Relaxed structures: Fd-3m La2Zr2O7(110) on R-3c PrAlO3(11-20)

1 cell of La2Zr2O7(110) on 2 of PrAlO3(11-20), with [1-10] along [2-201]; the film is strained by −1.1% and −2.0% in the plane and +1.3% along its normal. The learned potential PET-MAD placed the film on the substrate, for up to three pairs of terminations. DFT then relaxed up to 6 Å on each side of the interface, with the rest of the substrate held and the rest of the film rigid, and the same atoms of each slab alone.

The interface (28 Al, 20 La, 154 O, 28 Pr and 20 Zr atoms), relaxed in r2SCAN+rVV10:
250
Lattice="-0.0646 7.5213 0 -10.6049 0 0 0 0 51.84" pbc="T T F"
O -8.955 0.034 6.561
O -3.652 0.034 6.561
O -9.007 3.756 6.616
O -3.704 3.756 6.616
O -5.524 5.655 7.383
O -0.222 5.655 7.383
Pr -8.051 5.664 7.53
Pr -2.749 5.664 7.53
Pr -8.024 1.894 7.566
O -5.431 1.873 7.596
Pr -2.722 1.894 7.566
O -0.128 1.873 7.596
Al -10.49 3.801 7.691
Al -5.188 3.801 7.691
Al -10.496 7.493 7.664
Al -5.194 7.493 7.664
O -6.738 3.827 8.784
O -1.436 3.827 8.784
O -6.696 7.465 8.883
O -1.393 7.465 8.883
O -9.392 7.388 9.078
O -4.09 7.388 9.078
O -9.441 3.869 9.165
O -4.139 3.869 9.165
O -7.99 1.882 10.138
O -2.688 1.882 10.138
Al -7.96 0.009 10.304
Al -2.658 0.009 10.304
Pr -5.331 1.866 10.288
Pr -0.029 1.866 10.288
Al -7.974 3.752 10.302
Al -2.672 3.752 10.302
Pr -5.392 5.663 10.325
Pr -0.09 5.663 10.325
O -7.948 5.639 10.46
O -2.645 5.639 10.46
O -6.554 3.616 11.542
O -1.251 3.616 11.542
O -9.311 0.133 11.634
O -4.009 0.133 11.634
O -6.659 0.131 11.681
O -1.357 0.131 11.681
O -9.197 3.643 11.779
O -3.894 3.643 11.779
O -5.351 5.641 12.77
O -0.048 5.641 12.77
Al -5.302 0 12.991
Al 0 0 12.991
Pr -7.97 1.88 12.991
Pr -2.667 1.88 12.991
Al -5.335 3.761 12.991
Al -0.032 3.761 12.991
Pr -8.002 5.641 12.991
Pr -2.7 5.641 12.991
O -5.319 1.88 13.211
O -0.016 1.88 13.211
O -6.771 3.916 14.214
O -1.469 3.916 14.214
O -9.233 7.366 14.214
O -3.931 7.366 14.214
O -9.422 3.916 14.434
O -4.12 3.916 14.434
O -6.582 7.366 14.434
O -1.279 7.366 14.434
O -7.97 1.88 15.438
O -2.667 1.88 15.438
Al -7.954 0 15.658
Al -2.651 0 15.658
Pr -5.319 1.88 15.658
Pr -0.016 1.88 15.658
Al -7.986 3.761 15.658
Al -2.683 3.761 15.658
Pr -5.351 5.641 15.658
Pr -0.048 5.641 15.658
O -8.002 5.641 15.878
O -2.7 5.641 15.878
O -9.39 0.155 16.881
O -4.088 0.155 16.881
O -6.55 3.605 16.881
O -1.247 3.605 16.881
O -6.739 0.155 17.102
O -1.436 0.155 17.102
O -9.201 3.605 17.102
O -3.898 3.605 17.102
O -5.351 5.641 18.105
O -0.048 5.641 18.105
Al -5.302 0 18.325
Al 0 0 18.325
Pr -7.97 1.88 18.325
Pr -2.667 1.88 18.325
Al -5.335 3.761 18.325
Al -0.032 3.761 18.325
Pr -8.002 5.641 18.325
Pr -2.7 5.641 18.325
O -5.319 1.88 18.546
O -0.016 1.88 18.546
O -3.915 7.397 19.542
O -6.744 3.933 19.569
O -1.424 3.94 19.619
O -9.234 7.368 19.55
O -9.397 3.918 19.746
O -4.078 3.896 19.725
O -6.589 7.341 19.75
O -1.269 7.337 19.803
O -7.943 1.879 20.73
O -2.534 1.879 20.802
Al -7.94 0.011 21.012
Al -2.644 0.009 21.001
Pr -10.605 1.911 21.003
Pr -5.379 1.885 20.985
Al -7.978 3.751 21.013
Al -2.697 3.751 20.998
Pr -10.622 5.642 21.018
Pr -5.371 5.625 20.962
O -8.03 5.64 21.249
O -2.773 5.642 21.219
O -9.403 0.154 22.179
O -4.06 0.243 22.198
O -6.563 3.626 22.235
O -3.959 3.495 22.335
O -6.702 0.16 22.404
O -9.253 3.56 22.351
O -1.34 3.715 22.413
O -1.444 0.056 22.561
O -5.152 5.637 23.37
Al -10.481 0.054 23.616
Al -10.486 3.728 23.641
Al -5.286 3.752 23.626
Pr -2.704 5.631 23.596
O -0.134 5.644 23.578
Al -5.335 7.5 23.595
Pr -2.697 1.883 23.682
Pr -8.017 5.673 23.751
O -0.224 1.892 23.865
Pr -7.953 1.936 24.012
O -5.376 1.876 23.953
O -3.727 0.003 24.846
O -3.768 3.792 24.937
O -6.61 4.052 24.881
O -9.249 7.488 24.865
O -9.294 3.855 24.968
O -6.5 7.24 25.012
Zr -5.316 1.593 26.093
La -5.257 5.545 26.12
O -7.245 1.864 26.339
O -2.431 1.868 27.086
La -8.55 3.832 27.231
La -8.56 7.479 27.238
O -3.049 5.612 27.283
O -4.934 0.111 27.361
O -4.965 2.933 27.585
O -6.997 5.599 27.716
O -10.045 5.695 27.677
O -9.564 1.878 27.786
Zr -2.853 0.091 27.896
Zr -2.927 3.698 27.921
O -1.423 3.95 29.221
O -1.451 7.38 29.248
O -3.881 0.564 29.547
O -4.023 3.906 29.602
Zr -0.12 5.719 29.587
Zr -5.348 2.143 29.721
La -5.733 5.869 29.717
La -10.544 1.962 29.766
O -6.67 0.616 30.039
O -9.414 4.222 30.037
O -9.411 7.235 30.048
O -6.707 3.573 30.087
Zr -8.055 0.182 31.619
La -2.752 0.183 31.618
O -8.951 2.057 31.62
O -4.566 2.067 31.618
O -1.423 2.067 31.619
Zr -8.085 3.943 31.617
La -2.784 3.943 31.619
O -7.221 5.829 31.617
O -4.146 5.82 31.619
O -1.006 5.814 31.619
O -6.742 0.496 33.222
O -6.765 3.623 33.222
O -9.409 4.266 33.219
O -9.429 7.39 33.227
Zr -5.42 2.064 33.549
La -0.116 2.065 33.549
La -5.453 5.825 33.549
Zr -0.148 5.824 33.55
O -4.075 0.504 33.879
O -4.094 3.627 33.875
O -1.473 4.262 33.879
O -1.493 7.386 33.877
La -8.054 0.183 35.481
Zr -2.751 0.183 35.479
O -9.416 2.059 35.481
O -6.276 2.054 35.481
O -1.886 2.069 35.48
La -8.087 3.943 35.481
Zr -2.785 3.943 35.481
O -9.9 5.828 35.481
O -6.758 5.828 35.482
O -3.681 5.818 35.483
O -4.074 0.505 37.081
O -4.094 3.629 37.09
O -1.472 4.256 37.085
O -1.494 7.383 37.085
Zr -5.418 2.064 37.412
La -0.118 2.064 37.411
La -5.45 5.825 37.412
Zr -0.15 5.824 37.412
O -6.743 0.501 37.742
O -6.763 3.625 37.74
O -9.409 4.264 37.741
O -9.429 7.388 37.737
Zr -8.055 0.182 39.344
La -2.752 0.183 39.343
O -8.951 2.057 39.346
O -4.566 2.067 39.343
O -1.423 2.067 39.344
Zr -8.085 3.943 39.342
La -2.784 3.943 39.344
O -7.221 5.829 39.342
O -4.146 5.82 39.344
O -1.006 5.814 39.344
O -6.717 0.483 40.921
O -6.745 3.632 40.912
O -9.408 4.279 40.891
O -9.43 7.374 40.905
Zr -5.472 2.068 41.207
La -5.601 5.825 41.159
La -0.084 2.068 41.379
Zr -0.1 5.819 41.389
O -4.104 0.472 41.605
O -4.138 3.672 41.621
O -1.482 7.394 41.65
O -1.459 4.246 41.654
Zr -2.845 0.287 43.129
O -6.294 2.061 43.122
Zr -2.879 3.85 43.144
O -9.274 2.049 43.154
O -9.655 5.808 43.193
O -6.474 5.82 43.246
La -8.072 0.145 43.272
O -1.897 2.073 43.257
La -8.107 3.968 43.3
O -3.195 5.83 43.588
O -4.09 0.594 44.714
O -4.105 3.529 44.735
Zr -5.626 2.061 44.965
La -5.253 5.839 45.095
O -6.722 0.351 45.301
O -6.755 3.748 45.302

The strained slab of Fd-3m La2Zr2O7(110) alone (20 La, 70 O and 20 Zr atoms), relaxed in r2SCAN+rVV10:
110
Lattice="-0.0646 7.5213 0 -10.6049 0 0 0 0 33.6" pbc="T T F"
O -6.691 0.368 6.977
O -6.719 3.783 6.981
La -5.251 5.851 7.188
Zr -5.609 2.083 7.309
O -4.084 3.554 7.544
O -4.071 0.612 7.562
O -3.18 5.848 8.685
La -8.062 0.168 8.999
O -1.88 2.092 9.015
La -8.096 3.985 8.985
O -6.501 5.843 9.041
Zr -2.823 0.305 9.144
O -9.275 2.069 9.107
O -6.279 2.083 9.149
Zr -2.853 3.873 9.134
O -9.655 5.832 9.084
O -1.446 4.26 10.636
O -1.47 7.418 10.634
O -4.094 0.481 10.666
O -4.126 3.701 10.654
La -0.069 2.082 10.907
Zr -0.086 5.839 10.893
Zr -5.455 2.087 11.07
La -5.567 5.846 11.114
O -6.705 0.509 11.355
O -6.731 3.649 11.362
O -9.39 4.292 11.373
O -9.415 7.397 11.367
Zr -8.038 0.202 12.938
La -2.736 0.203 12.938
O -8.934 2.077 12.94
O -4.549 2.087 12.938
O -1.406 2.087 12.939
Zr -8.069 3.963 12.936
La -2.767 3.963 12.938
O -7.204 5.849 12.937
O -4.129 5.84 12.938
O -0.989 5.834 12.939
O -6.726 0.516 14.542
O -6.748 3.643 14.542
O -9.392 4.286 14.538
O -9.412 7.41 14.547
Zr -5.404 2.084 14.869
La -0.099 2.085 14.869
La -5.436 5.845 14.868
Zr -0.131 5.844 14.869
O -4.058 0.524 15.198
O -4.077 3.647 15.194
O -1.456 4.282 15.199
O -1.476 7.406 15.197
La -8.037 0.203 16.801
Zr -2.734 0.203 16.799
O -9.399 2.079 16.801
O -6.259 2.074 16.801
O -1.869 2.089 16.799
La -8.07 3.963 16.8
Zr -2.768 3.963 16.801
O -9.884 5.848 16.8
O -6.741 5.848 16.801
O -3.664 5.838 16.803
O -4.057 0.525 18.401
O -4.077 3.649 18.41
O -1.455 4.276 18.405
O -1.478 7.403 18.405
Zr -5.401 2.084 18.732
La -0.101 2.084 18.731
La -5.434 5.845 18.732
Zr -0.134 5.844 18.731
O -6.726 0.521 19.062
O -6.747 3.645 19.059
O -9.393 4.284 19.061
O -9.412 7.408 19.057
Zr -8.038 0.202 20.663
La -2.736 0.203 20.663
O -8.934 2.077 20.665
O -4.549 2.087 20.663
O -1.406 2.087 20.664
Zr -8.069 3.963 20.662
La -2.767 3.963 20.664
O -7.204 5.849 20.662
O -4.129 5.84 20.664
O -0.989 5.834 20.664
O -6.7 0.503 22.24
O -6.728 3.652 22.232
O -9.391 4.299 22.211
O -9.413 7.394 22.225
Zr -5.455 2.088 22.527
La -5.584 5.845 22.479
La -0.067 2.088 22.699
Zr -0.083 5.839 22.708
O -4.087 0.492 22.924
O -4.121 3.692 22.94
O -1.442 4.266 22.974
O -1.465 7.414 22.97
Zr -2.828 0.307 24.448
O -6.277 2.08 24.442
O -9.257 2.069 24.473
Zr -2.862 3.87 24.463
O -9.639 5.828 24.512
La -8.055 0.165 24.592
O -1.881 2.093 24.577
La -8.091 3.988 24.619
O -6.457 5.84 24.565
O -3.179 5.849 24.908
O -4.073 0.614 26.033
O -4.088 3.549 26.055
Zr -5.609 2.081 26.285
La -5.237 5.859 26.415
O -6.705 0.371 26.62
O -6.738 3.768 26.621

The interface (28 Al, 20 La, 154 O, 28 Pr and 20 Zr atoms), relaxed in r2SCAN+rVV10:
250
Lattice="-0.0646 7.5213 0 -10.6049 0 0 0 0 53.76" pbc="T T F"
O -6.969 0.028 7.146
O -1.667 0.028 7.146
O -8.977 3.734 7.143
O -3.674 3.734 7.143
O -10.651 5.643 8.024
O -5.349 5.643 8.024
Pr -7.972 1.882 8.125
Pr -2.67 1.882 8.125
Pr -8.004 5.645 8.066
Pr -2.701 5.645 8.066
O -5.319 1.878 8.201
O -0.017 1.878 8.201
Al -10.43 3.784 8.247
Al -5.127 3.784 8.247
Al -5.577 7.5 8.248
Al -0.275 7.5 8.248
O -6.758 3.823 9.27
O -1.456 3.823 9.27
O -9.25 7.459 9.278
O -3.948 7.459 9.278
O -9.449 3.829 9.756
O -4.146 3.829 9.756
O -6.559 7.449 9.755
O -1.256 7.449 9.755
O -7.968 1.88 10.715
O -2.666 1.88 10.715
Pr -5.319 1.881 10.845
Pr -0.016 1.881 10.845
Al -7.96 0.009 10.859
Al -2.658 0.009 10.859
Al -7.98 3.751 10.858
Al -2.678 3.751 10.858
Pr -5.35 5.643 10.874
Pr -0.048 5.643 10.874
O -8.003 5.64 10.988
O -2.701 5.64 10.988
O -9.398 0.114 12.075
O -4.096 0.114 12.075
O -6.542 3.647 12.073
O -1.239 3.647 12.073
O -6.757 0.118 12.35
O -1.455 0.118 12.35
O -9.183 3.641 12.35
O -3.881 3.641 12.35
O -5.351 5.641 13.324
O -0.048 5.641 13.324
Al -5.302 0 13.545
Al 0 0 13.545
Pr -7.97 1.88 13.545
Pr -2.667 1.88 13.545
Al -5.335 3.761 13.545
Al -0.032 3.761 13.545
Pr -8.002 5.641 13.545
Pr -2.7 5.641 13.545
O -5.319 1.88 13.765
O -0.016 1.88 13.765
O -6.771 3.916 14.768
O -1.469 3.916 14.768
O -9.233 7.366 14.768
O -3.931 7.366 14.768
O -9.422 3.916 14.989
O -4.12 3.916 14.989
O -6.582 7.366 14.989
O -1.279 7.366 14.989
O -7.97 1.88 15.992
O -2.667 1.88 15.992
Al -7.954 0 16.212
Al -2.651 0 16.212
Pr -5.319 1.88 16.212
Pr -0.016 1.88 16.212
Al -7.986 3.761 16.212
Al -2.683 3.761 16.212
Pr -5.351 5.641 16.212
Pr -0.048 5.641 16.212
O -8.002 5.641 16.432
O -2.7 5.641 16.432
O -9.39 0.155 17.436
O -4.088 0.155 17.436
O -6.55 3.605 17.436
O -1.247 3.605 17.436
O -6.739 0.155 17.656
O -1.436 0.155 17.656
O -9.201 3.605 17.656
O -3.898 3.605 17.656
O -5.351 5.641 18.659
O -0.048 5.641 18.659
Al -5.302 0 18.879
Al 0 0 18.879
Pr -7.97 1.88 18.879
Pr -2.667 1.88 18.879
Al -5.335 3.761 18.879
Al -0.032 3.761 18.879
Pr -8.002 5.641 18.879
Pr -2.7 5.641 18.879
O -5.319 1.88 19.1
O -0.016 1.88 19.1
O -6.818 3.897 20.045
O -1.52 3.892 20.04
O -9.18 7.39 20.036
O -3.885 7.389 20.059
O -9.449 3.877 20.369
O -4.161 3.877 20.409
O -6.539 7.392 20.392
O -1.246 7.412 20.394
O -7.945 1.877 21.396
O -2.676 1.879 21.401
Pr -5.301 1.878 21.542
Pr -0.029 1.882 21.491
Pr -0.062 5.637 21.514
Al -8.012 7.512 21.549
Al -7.959 3.768 21.551
Al -2.684 3.773 21.597
Pr -5.332 5.643 21.595
Al -2.737 7.511 21.601
O -2.701 5.642 21.749
O -8 5.642 21.751
O -9.455 0.099 22.573
O -4.185 0.08 22.647
O -6.455 3.678 22.621
O -1.15 3.676 22.568
O -9.109 3.658 23.134
O -6.816 0.077 23.228
O -1.528 0.075 23.261
O -3.823 3.693 23.304
Al -10.436 0.022 24.021
Al -0.126 3.725 23.989
O -10.586 5.641 24.018
Al -5.144 0.035 24.169
Al -5.545 3.737 24.172
O -5.39 5.641 24.171
O -10.586 1.871 24.278
Pr -8.028 5.639 24.283
Pr -7.994 1.885 24.381
O -5.365 1.886 24.393
Pr -2.713 5.675 24.464
Pr -2.684 1.876 24.6
O -7.016 3.801 25.248
O -1.375 3.83 25.211
O -9.216 7.482 25.318
O -3.85 7.486 25.325
O -2.121 2.028 26.931
O -2.089 5.671 26.889
La -0.339 0.094 27.224
Zr -0.896 3.859 27.227
O -10.001 2.408 27.553
O -10.016 5.294 27.558
O -8.993 0.105 28.709
La -3.453 5.801 28.907
La -3.405 1.933 28.996
O -7.795 3.871 29.015
O -4.974 0.096 29.078
O -1.774 0.09 29.065
O -4.611 3.86 29.077
O -1.66 3.87 29.092
Zr -8.729 2.095 29.167
Zr -8.757 5.641 29.159
O -7.345 1.689 30.648
O -10.035 2.269 30.64
O -10.063 5.475 30.634
O -7.382 6.028 30.654
Zr -5.96 0.099 30.898
La -5.975 3.871 30.91
Zr -0.815 3.87 31.022
La -0.855 0.099 31.109
O -2.048 2.293 31.34
O -4.687 1.659 31.357
O -2.066 5.425 31.361
O -4.724 6.079 31.362
O -10.008 0.101 32.929
O -6.868 0.096 32.929
O -2.478 0.111 32.927
La -8.679 1.986 32.928
Zr -3.377 1.985 32.929
O -10.492 3.87 32.928
O -7.35 3.87 32.929
O -4.272 3.86 32.931
La -8.711 5.746 32.929
Zr -3.407 5.746 32.927
O -4.686 1.671 34.538
O -2.064 2.299 34.533
O -2.086 5.425 34.533
O -4.73 6.068 34.529
Zr -6.01 0.106 34.86
La -0.71 0.106 34.859
La -6.042 3.867 34.86
Zr -0.742 3.866 34.859
O -7.355 1.667 35.187
O -10.001 2.306 35.189
O -10.02 5.43 35.185
O -7.399 6.064 35.19
O -9.543 0.099 36.793
O -5.158 0.109 36.791
O -2.015 0.109 36.792
Zr -8.677 1.986 36.789
La -3.376 1.986 36.792
O -7.813 3.871 36.79
O -4.738 3.862 36.791
O -1.598 3.856 36.792
Zr -8.711 5.745 36.791
La -3.409 5.746 36.791
O -7.356 1.665 38.395
O -10.001 2.308 38.392
O -10.021 5.432 38.4
O -7.399 6.059 38.395
Zr -6.012 0.106 38.722
La -0.707 0.107 38.722
La -6.044 3.867 38.721
Zr -0.74 3.866 38.722
O -4.686 1.669 39.047
O -2.085 5.428 39.05
O -2.065 2.304 39.052
O -4.731 6.067 39.051
O -10.008 0.101 40.654
O -6.868 0.096 40.654
O -2.478 0.111 40.653
La -8.679 1.986 40.654
Zr -3.377 1.985 40.654
O -10.492 3.87 40.654
O -7.35 3.87 40.655
O -4.272 3.86 40.656
La -8.711 5.746 40.654
Zr -3.407 5.746 40.652
O -4.687 1.656 42.216
O -2.038 2.286 42.231
O -2.067 5.435 42.223
O -4.73 6.081 42.202
La -0.858 0.107 42.469
Zr -0.793 3.871 42.517
Zr -5.962 0.1 42.699
La -6.01 3.871 42.69
O -10.031 2.275 42.915
O -10.064 5.475 42.931
O -7.344 1.675 42.96
O -7.386 6.049 42.965
Zr -8.772 2.09 44.439
O -1.616 3.863 44.432
O -4.912 0.09 44.503
O -4.596 3.852 44.464
Zr -8.805 5.653 44.454
O -1.731 0.102 44.556
La -3.394 1.948 44.582
O -7.824 3.876 44.567
La -3.429 5.771 44.61
O -9.057 0.111 44.899
O -10.016 2.396 46.024
O -10.032 5.332 46.045
Zr -0.947 3.863 46.276
La -0.511 0.121 46.405
O -2.043 2.154 46.611
O -2.077 5.551 46.612
